Relaxed structures: P63/mmc Mo2GaC(10-10) on Fm-3m Cu(110)

2 cells of Mo2GaC(10-10) on 9 of Cu(110), with [1-210] along [1-11]; the film is strained by +1.5% and +0.1% in the plane and −0.5% along its normal. The learned potential PET-MAD placed the film on the substrate, for up to three pairs of terminations. DFT then relaxed up to 6 Å on each side of the interface, with the rest of the substrate held and the rest of the film rigid, and the same atoms of each slab alone.

The interface (20 C, 90 Cu, 20 Ga and 40 Mo atoms), relaxed in r2SCAN+rVV10:
170
Lattice="-5.0479 3.5694 0 -7.5718 -10.7081 0 0 0 40.32" pbc="T T F"
Cu -8.83 -8.925 7.354
Cu -11.354 -5.356 7.354
Cu -8.83 -5.356 7.354
Cu -6.306 -5.356 7.354
Cu -8.83 -1.787 7.354
Cu -6.306 -1.787 7.354
Cu -3.782 -1.787 7.354
Cu -6.306 1.783 7.354
Cu -3.782 1.783 7.354
Cu -10.092 -7.141 8.489
Cu -7.568 -7.141 8.489
Cu -10.092 -3.571 8.489
Cu -7.568 -3.571 8.489
Cu -5.044 -3.571 8.489
Cu -7.568 -0.002 8.489
Cu -5.044 -0.002 8.489
Cu -2.52 -0.002 8.489
Cu -5.044 3.568 8.489
Cu -8.829 -8.923 9.786
Cu -11.353 -5.354 9.786
Cu -8.829 -5.354 9.786
Cu -6.305 -5.354 9.786
Cu -8.829 -1.785 9.786
Cu -6.305 -1.785 9.786
Cu -3.781 -1.784 9.786
Cu -6.305 1.785 9.786
Cu -3.781 1.785 9.786
Cu -10.094 -7.139 11.021
Cu -7.57 -7.139 11.021
Cu -10.094 -3.57 11.021
Cu -7.57 -3.57 11.021
Cu -5.046 -3.57 11.021
Cu -7.57 0 11.021
Cu -5.046 0 11.021
Cu -2.523 0 11.021
Cu -5.046 3.569 11.021
Cu -8.834 -8.924 12.26
Cu -6.31 -8.923 12.26
Cu -8.834 -5.354 12.26
Cu -6.31 -5.354 12.26
Cu -3.786 -5.354 12.26
Cu -6.31 -1.785 12.26
Cu -3.786 -1.785 12.26
Cu -1.262 -1.785 12.26
Cu -3.786 1.785 12.26
Cu -10.106 -7.124 13.487
Cu -7.584 -7.09 13.507
Cu -5.064 -7.093 13.549
Cu -7.562 -0.03 13.549
Cu -5.038 -0.048 13.549
Cu -2.518 -0.046 13.495
Cu -5.041 3.545 13.49
Cu -5.054 -3.564 13.55
Cu -7.59 -3.543 13.557
Cu -8.831 -8.932 14.671
Cu -6.327 -8.876 14.743
Cu -8.872 -5.28 14.799
Cu -6.329 -5.277 14.81
Cu -3.79 -5.317 14.831
Cu -3.772 -1.863 14.812
Cu -6.321 -1.816 14.842
Cu -6.285 1.703 14.793
Cu -3.784 1.727 14.761
Cu -10.117 -7.132 15.895
Cu -7.584 -7.068 15.94
Cu -2.518 -0.074 15.915
Cu -5.033 3.532 15.916
Cu -5.059 -7.033 16.096
Cu -5.05 -0.112 16.1
Cu -5.055 -3.564 16.15
Cu -7.616 -3.523 16.168
Cu -7.547 -0.036 16.164
Cu -8.829 -8.928 17.054
Cu -11.28 -5.313 17.209
Cu -8.799 -5.313 17.346
Cu -6.305 1.723 17.343
Cu -3.826 1.697 17.279
Cu -6.302 -5.274 17.404
Cu -3.832 -1.838 17.413
Cu -3.76 -5.261 17.479
Cu -6.379 -1.897 17.523
Cu -10.063 -7.169 18.252
Cu -7.494 -7.202 18.327
Cu -12.55 -7.083 18.28
Cu -2.492 -0.026 18.286
Cu -9.995 -3.447 18.593
Cu -5.191 -0.093 18.622
Cu -5.081 -3.579 18.793
Cu -2.575 -3.469 18.794
Cu -7.617 -3.735 18.961
Ga -8.79 -9.032 19.585
Mo -6.223 -8.399 20.306
Ga -11.26 -7.433 20.285
C -9.125 -4.331 20.345
Mo -1.149 -1.178 20.262
Mo -8.781 -6.404 20.376
Mo -3.58 0.698 20.421
C -5.667 0.457 20.738
C -3.1 -1.264 20.935
C -6.788 -6.462 20.97
Mo -4.892 -6.556 21.798
Mo -7.498 -4.642 21.822
Mo -2.47 -3.038 21.802
Mo -4.998 -1.235 21.798
Ga -7.646 -10.005 22.094
Ga -9.87 -8.396 22.168
Ga -4.954 -3.889 22.405
Ga -7.484 -2.054 22.541
Mo -10.045 -5.695 22.747
Mo -4.955 1.515 22.731
Mo -7.468 -7.389 22.766
Mo -2.453 -0.324 22.791
C -5.533 -7.37 23.591
C -8.086 -5.549 23.595
C -1.862 -2.178 23.579
C -4.416 -0.373 23.57
Ga -11.287 -7.432 24.459
Mo -6.149 -5.531 24.513
Mo -8.689 -3.747 24.483
Mo -3.786 -2.201 24.509
Mo -6.305 -0.407 24.489
Ga -8.745 -9.222 24.578
Mo -6.272 -8.39 25.341
Mo -8.796 -6.606 25.341
Ga -3.703 -4.761 25.321
Ga -6.227 -2.976 25.321
Mo -1.143 -1.125 25.342
Mo -3.667 0.66 25.342
C -6.862 -6.542 26.21
C -9.386 -4.757 26.21
C -3.074 -1.189 26.21
C -5.598 0.595 26.21
Ga -7.489 -10.114 27.103
Ga -10.013 -8.33 27.103
Mo -4.932 -6.479 27.078
Mo -7.456 -4.694 27.078
Mo -2.482 -3.039 27.079
Mo -5.005 -1.254 27.079
Mo -7.576 -7.552 27.914
Mo -10.1 -5.767 27.914
Ga -4.965 -3.868 27.875
Ga -7.489 -2.083 27.875
Mo -2.365 -0.182 27.92
Mo -4.889 1.603 27.92
C -5.675 -7.54 28.85
C -8.199 -5.755 28.85
C -1.742 -1.982 28.851
C -4.266 -0.197 28.851
Mo -6.212 -5.623 29.624
Mo -8.735 -3.838 29.624
Mo -3.723 -2.111 29.625
Mo -6.247 -0.326 29.625
Ga -8.748 -9.226 30.082
Ga -11.272 -7.442 30.082
Ga -3.704 -4.759 30.262
Ga -6.228 -2.974 30.262
Mo -6.208 -8.302 30.623
Mo -8.732 -6.517 30.623
Mo -1.205 -1.219 30.627
Mo -3.729 0.566 30.627
C -6.849 -6.531 31.593
C -9.373 -4.746 31.593
C -3.085 -1.203 31.596
C -5.609 0.582 31.596
Mo -4.805 -6.316 32.011
Mo -7.329 -4.531 32.011
Mo -2.601 -3.201 32.013
Mo -5.125 -1.416 32.013
Ga -4.965 -3.872 33.109
Ga -7.489 -2.088 33.109

The strained slab of P63/mmc Mo2GaC(10-10) alone (20 C, 20 Ga and 40 Mo atoms), relaxed in r2SCAN+rVV10:
80
Lattice="-5.0479 3.5694 0 -7.5718 -10.7081 0 0 0 26.88" pbc="T T F"
Ga -8.755 -9.232 6.645
Ga -11.278 -7.447 6.645
Mo -6.338 -8.492 7.6
Mo -8.862 -6.707 7.6
Mo -1.075 -1.049 7.6
Mo -3.599 0.736 7.6
C -6.845 -6.532 8.071
C -9.369 -4.748 8.072
C -3.092 -1.224 8.072
C -5.616 0.561 8.072
Mo -4.965 -6.55 9.051
Mo -7.489 -4.765 9.051
Mo -2.448 -2.991 9.052
Mo -4.972 -1.206 9.052
Ga -7.492 -10.124 9.232
Ga -10.016 -8.34 9.232
Ga -4.968 -3.878 9.697
Ga -7.492 -2.093 9.697
Mo -7.507 -7.469 9.994
Mo -10.031 -5.684 9.994
Mo -2.43 -0.287 9.994
Mo -4.954 1.498 9.994
C -5.538 -7.362 10.799
C -8.062 -5.577 10.799
C -1.874 -2.178 10.8
C -4.398 -0.394 10.8
Ga -8.755 -9.232 11.697
Ga -11.279 -7.447 11.697
Mo -6.144 -5.54 11.734
Mo -8.668 -3.755 11.734
Mo -3.792 -2.215 11.735
Mo -6.316 -0.43 11.735
Ga -3.703 -4.772 12.549
Ga -6.227 -2.988 12.549
Mo -6.272 -8.402 12.569
Mo -8.796 -6.617 12.569
Mo -1.143 -1.137 12.57
Mo -3.667 0.648 12.57
C -6.863 -6.553 13.438
C -9.387 -4.769 13.438
C -3.075 -1.201 13.438
C -5.598 0.584 13.438
Ga -7.489 -10.126 14.331
Ga -10.013 -8.341 14.331
Mo -4.933 -6.491 14.306
Mo -7.457 -4.706 14.306
Mo -2.482 -3.051 14.307
Mo -5.006 -1.266 14.307
Mo -7.576 -7.563 15.142
Mo -10.1 -5.779 15.142
Ga -4.966 -3.879 15.104
Ga -7.489 -2.095 15.104
Mo -2.365 -0.193 15.148
Mo -4.889 1.591 15.148
C -5.675 -7.551 16.078
C -8.199 -5.766 16.078
C -1.743 -1.994 16.078
C -4.267 -0.209 16.078
Mo -6.212 -5.635 16.852
Mo -8.736 -3.85 16.852
Mo -3.724 -2.122 16.853
Mo -6.248 -0.337 16.853
Ga -8.748 -9.238 17.31
Ga -11.272 -7.453 17.31
Ga -3.705 -4.77 17.491
Ga -6.229 -2.986 17.491
Mo -6.208 -8.313 17.851
Mo -8.732 -6.529 17.851
Mo -1.205 -1.231 17.855
Mo -3.729 0.554 17.855
C -6.85 -6.542 18.821
C -9.374 -4.758 18.821
C -3.085 -1.215 18.824
C -5.609 0.57 18.824
Mo -4.805 -6.328 19.239
Mo -7.329 -4.543 19.239
Mo -2.601 -3.212 19.241
Mo -5.125 -1.428 19.241
Ga -4.966 -3.884 20.337
Ga -7.49 -2.099 20.337
